Relaxed structures: Ni8N

Films of Ni8N with (111) faces were cut to different thicknesses. Each has the bulk's composition, and bare surfaces. The in-plane lattice was held at the bulk's, and all atoms relaxed.

Ni8N (Fm-3m), spin-polarized, relaxed in r2SCAN+rVV10:
{"group": "Fm-3m", "cell": {"a": 7.125}, "sites": [["N", "4a", 0, 0, 0], ["Ni", "8c", 0.25, 0.25, 0.25], ["Ni", "24e", 0, 0, 0.2578]]}

The (111) surface of Ni8N (Fm-3m), 4.1 Å film, spin-polarized, relaxed in r2SCAN:
9
Lattice="5.0547 0 0 -2.5274 4.3775 0 0 0 15.1121" pbc="T T F"
Ni 0 0 6.521
Ni 2.527 0.062 6.525
Ni 1.317 2.158 6.525
Ni 3.738 2.158 6.525
N 0 2.918 7.556
Ni 0 1.398 8.587
Ni 2.527 1.459 8.591
Ni -1.317 3.679 8.587
Ni 1.317 3.679 8.587

The (111) surface of Ni8N (Fm-3m), 4.1 Å film, spin-polarized, relaxed in PBEsol:
9
Lattice="5.0319 0 0 -2.516 4.3578 0 0 0 15.1121" pbc="T T F"
Ni 2.516 0.055 6.524
Ni 1.306 2.151 6.524
Ni 3.726 2.151 6.524
Ni 0 0 6.572
N 0 2.905 7.556
Ni 2.516 1.453 8.54
Ni 0 1.397 8.588
Ni -1.306 3.659 8.588
Ni 1.306 3.659 8.588

The (111) surface of Ni8N (Fm-3m), 4.1 Å film, spin-polarized, relaxed in r2SCAN+rVV10:
9
Lattice="5.0379 0 0 -2.519 4.363 0 0 0 15.1121" pbc="T T F"
Ni 0 0 6.525
Ni 2.519 0.063 6.523
Ni 1.314 2.15 6.523
Ni 3.724 2.15 6.523
N 0 2.909 7.556
Ni 0 1.392 8.589
Ni 2.519 1.454 8.587
Ni -1.314 3.667 8.589
Ni 1.314 3.667 8.589

The (111) surface of Ni8N (Fm-3m), 8.2 Å film, spin-polarized, relaxed in r2SCAN:
18
Lattice="5.0547 0 0 -2.5274 4.3775 0 0 0 19.2207" pbc="T T F"
Ni 0 0 6.531
Ni 2.527 0.1 6.53
Ni 1.35 2.139 6.53
Ni 3.704 2.139 6.53
N 0 2.918 7.492
Ni 0 1.425 8.613
Ni 2.527 1.459 8.594
Ni -1.294 3.665 8.613
Ni 1.294 3.665 8.613
Ni 1.234 0.712 10.608
Ni 3.821 0.712 10.608
Ni 0 2.918 10.627
Ni 2.527 2.953 10.608
N 2.527 1.459 11.728
Ni 0 0 12.69
Ni -1.177 2.239 12.69
Ni 1.177 2.239 12.69
Ni 0 4.277 12.69

The (111) surface of Ni8N (Fm-3m), 8.2 Å film, spin-polarized, relaxed in PBEsol:
18
Lattice="5.0319 0 0 -2.516 4.3578 0 0 0 19.2207" pbc="T T F"
Ni 2.516 0.077 6.538
Ni 1.325 2.14 6.538
Ni 3.707 2.14 6.538
Ni 0 0 6.564
N 0 2.905 7.503
Ni 0 1.418 8.609
Ni 2.516 1.453 8.608
Ni -1.288 3.649 8.609
Ni 1.288 3.649 8.609
Ni 1.228 0.709 10.611
Ni 3.804 0.709 10.611
Ni 0 2.905 10.612
Ni 2.516 2.94 10.611
N 2.516 1.453 11.717
Ni 0 0 12.657
Ni -1.191 2.218 12.683
Ni 1.191 2.218 12.683
Ni 0 4.281 12.683

The (111) surface of Ni8N (Fm-3m), 8.2 Å film, spin-polarized, relaxed in r2SCAN+rVV10:
18
Lattice="5.0379 0 0 -2.519 4.363 0 0 0 19.2207" pbc="T T F"
Ni 0 0 6.538
Ni 2.519 0.097 6.532
Ni 1.344 2.133 6.532
Ni 3.694 2.133 6.532
N 0 2.909 7.498
Ni 0 1.419 8.616
Ni 2.519 1.454 8.596
Ni -1.29 3.653 8.616
Ni 1.29 3.653 8.616
Ni 1.229 0.71 10.605
Ni 3.809 0.71 10.605
Ni 0 2.909 10.625
Ni 2.519 2.944 10.605
N 2.519 1.454 11.722
Ni 0 0 12.683
Ni -1.175 2.23 12.689
Ni 1.175 2.23 12.689
Ni 0 4.266 12.689

The (111) surface of Ni8N (Fm-3m), 12.3 Å film, spin-polarized, relaxed in r2SCAN:
27
Lattice="5.0547 0 0 -2.5274 4.3775 0 0 0 23.3293" pbc="T T F"
Ni 0 0 6.517
Ni 2.527 0.098 6.519
Ni 1.349 2.14 6.519
Ni 3.706 2.14 6.519
N 0 2.918 7.484
Ni 0 1.424 8.602
Ni 2.527 1.459 8.575
Ni -1.294 3.665 8.602
Ni 1.294 3.665 8.602
Ni 1.225 0.707 10.6
Ni 3.83 0.707 10.6
Ni 0 2.918 10.626
Ni 2.527 2.963 10.6
N 2.527 1.459 11.665
Ni 0 0 12.703
Ni -1.225 2.211 12.73
Ni 1.225 2.211 12.73
Ni 0 4.333 12.73
Ni 0 1.494 14.727
Ni -1.234 3.631 14.727
Ni 1.234 3.631 14.727
Ni 2.527 1.459 14.754
N 0 0 15.845
Ni 1.349 0.779 16.81
Ni 3.706 0.779 16.81
Ni 2.527 2.82 16.81
Ni 0 2.918 16.812

The (111) surface of Ni8N (Fm-3m), 12.3 Å film, spin-polarized, relaxed in PBEsol:
27
Lattice="5.0319 0 0 -2.516 4.3578 0 0 0 23.3293" pbc="T T F"
Ni 2.516 0.077 6.534
Ni 1.324 2.141 6.534
Ni 3.708 2.141 6.534
Ni 0 0 6.563
N 0 2.905 7.502
Ni 0 1.418 8.609
Ni 2.516 1.453 8.599
Ni -1.288 3.649 8.609
Ni 1.288 3.649 8.609
Ni 1.222 0.705 10.609
Ni 3.81 0.705 10.609
Ni 0 2.905 10.629
Ni 2.516 2.947 10.609
N 2.516 1.453 11.665
Ni 0 0 12.7
Ni -1.222 2.2 12.72
Ni 1.222 2.2 12.72
Ni 0 4.316 12.72
Ni 0 1.487 14.721
Ni 2.516 1.453 14.731
Ni -1.228 3.614 14.721
Ni 1.228 3.614 14.721
N 0 0 15.827
Ni 1.324 0.765 16.795
Ni 3.708 0.765 16.795
Ni 2.516 2.829 16.795
Ni 0 2.905 16.766

The (111) surface of Ni8N (Fm-3m), 12.3 Å film, spin-polarized, relaxed in r2SCAN+rVV10:
27
Lattice="5.0379 0 0 -2.519 4.363 0 0 0 23.3293" pbc="T T F"
Ni 0 0 6.531
Ni 2.519 0.096 6.528
Ni 1.343 2.134 6.528
Ni 3.695 2.134 6.528
N 0 2.909 7.497
Ni 0 1.419 8.612
Ni 2.519 1.454 8.586
Ni -1.29 3.654 8.612
Ni 1.29 3.654 8.612
Ni 1.22 0.704 10.602
Ni 3.818 0.704 10.602
Ni 0 2.909 10.63
Ni 2.519 2.954 10.602
N 2.519 1.454 11.665
Ni 0 0 12.699
Ni -1.22 2.204 12.727
Ni 1.22 2.204 12.727
Ni 0 4.317 12.727
Ni 0 1.49 14.717
Ni 2.519 1.454 14.743
Ni -1.229 3.618 14.717
Ni 1.229 3.618 14.717
N 0 0 15.833
Ni 1.343 0.775 16.801
Ni 3.695 0.775 16.801
Ni 2.519 2.813 16.801
Ni 0 2.909 16.799

The (111) surface of Ni8N (Fm-3m), 16.4 Å film, spin-polarized, relaxed in r2SCAN:
36
Lattice="5.0547 0 0 -2.5274 4.3775 0 0 0 27.4378" pbc="T T F"
Ni 0 0 6.505
Ni 2.527 0.1 6.506
Ni 1.351 2.139 6.506
Ni 3.704 2.139 6.506
N 0 2.918 7.472
Ni 0 1.425 8.592
Ni 2.527 1.459 8.558
Ni -1.293 3.665 8.592
Ni 1.293 3.665 8.592
Ni 1.226 0.708 10.588
Ni 3.829 0.708 10.588
Ni 0 2.918 10.617
Ni 2.527 2.962 10.588
N 2.527 1.459 11.651
Ni 0 0 12.69
Ni -1.224 2.212 12.718
Ni 1.224 2.212 12.718
Ni 0 4.331 12.718
Ni 0 1.505 14.72
Ni 2.527 1.459 14.748
Ni -1.224 3.625 14.72
Ni 1.224 3.625 14.72
N 0 0 15.786
Ni 0 2.918 16.82
Ni 1.302 0.751 16.85
Ni 3.753 0.751 16.85
Ni 2.527 2.875 16.85
Ni 2.527 0.034 18.846
Ni 1.293 2.172 18.846
Ni 3.761 2.172 18.846
Ni 0 0 18.88
N 0 2.918 19.966
Ni 0 1.359 20.932
Ni 2.527 1.459 20.933
Ni -1.351 3.698 20.932
Ni 1.351 3.698 20.932

The (111) surface of Ni8N (Fm-3m), 16.4 Å film, spin-polarized, relaxed in PBEsol:
36
Lattice="5.0319 0 0 -2.516 4.3578 0 0 0 27.4378" pbc="T T F"
Ni 2.516 0.077 6.535
Ni 1.324 2.141 6.535
Ni 3.708 2.141 6.535
Ni 0 0 6.567
N 0 2.905 7.502
Ni 0 1.419 8.609
Ni 2.516 1.453 8.601
Ni -1.287 3.648 8.609
Ni 1.287 3.648 8.609
Ni 1.222 0.706 10.609
Ni 3.81 0.706 10.609
Ni 0 2.905 10.628
Ni 2.516 2.946 10.609
N 2.516 1.453 11.665
Ni 0 0 12.692
Ni -1.222 2.2 12.72
Ni 1.222 2.2 12.72
Ni 0 4.316 12.72
Ni 0 1.494 14.718
Ni 2.516 1.453 14.745
Ni -1.222 3.611 14.718
Ni 1.222 3.611 14.718
N 0 0 15.773
Ni 1.294 0.747 16.829
Ni 3.738 0.747 16.829
Ni 0 2.905 16.809
Ni 2.516 2.864 16.829
Ni 0 0 18.837
Ni 2.516 0.034 18.828
Ni 1.287 2.162 18.828
Ni 3.745 2.162 18.828
N 0 2.905 19.936
Ni 0 1.376 20.903
Ni 2.516 1.453 20.871
Ni -1.324 3.67 20.903
Ni 1.324 3.67 20.903

The (111) surface of Ni8N (Fm-3m), 16.4 Å film, spin-polarized, relaxed in r2SCAN+rVV10:
36
Lattice="5.0379 0 0 -2.519 4.363 0 0 0 27.4378" pbc="T T F"
Ni 0 0 6.526
Ni 2.519 0.098 6.523
Ni 1.344 2.133 6.523
Ni 3.694 2.133 6.523
N 0 2.909 7.492
Ni 0 1.419 8.609
Ni 2.519 1.454 8.577
Ni -1.29 3.653 8.609
Ni 1.29 3.653 8.609
Ni 1.221 0.705 10.598
Ni 3.817 0.705 10.598
Ni 0 2.909 10.628
Ni 2.519 2.953 10.598
N 2.519 1.454 11.659
Ni 0 0 12.692
Ni -1.219 2.205 12.722
Ni 1.219 2.205 12.722
Ni 0 4.316 12.722
Ni 0 1.501 14.715
Ni 2.519 1.454 14.746
Ni -1.219 3.612 14.715
Ni 1.219 3.612 14.715
N 0 0 15.779
Ni 1.298 0.75 16.84
Ni 3.74 0.75 16.84
Ni 0 2.909 16.81
Ni 2.519 2.864 16.84
Ni 2.519 0.035 18.829
Ni 1.29 2.164 18.829
Ni 3.748 2.164 18.829
Ni 0 0 18.861
N 0 2.909 19.946
Ni 0 1.357 20.915
Ni 2.519 1.454 20.912
Ni -1.344 3.685 20.915
Ni 1.344 3.685 20.915
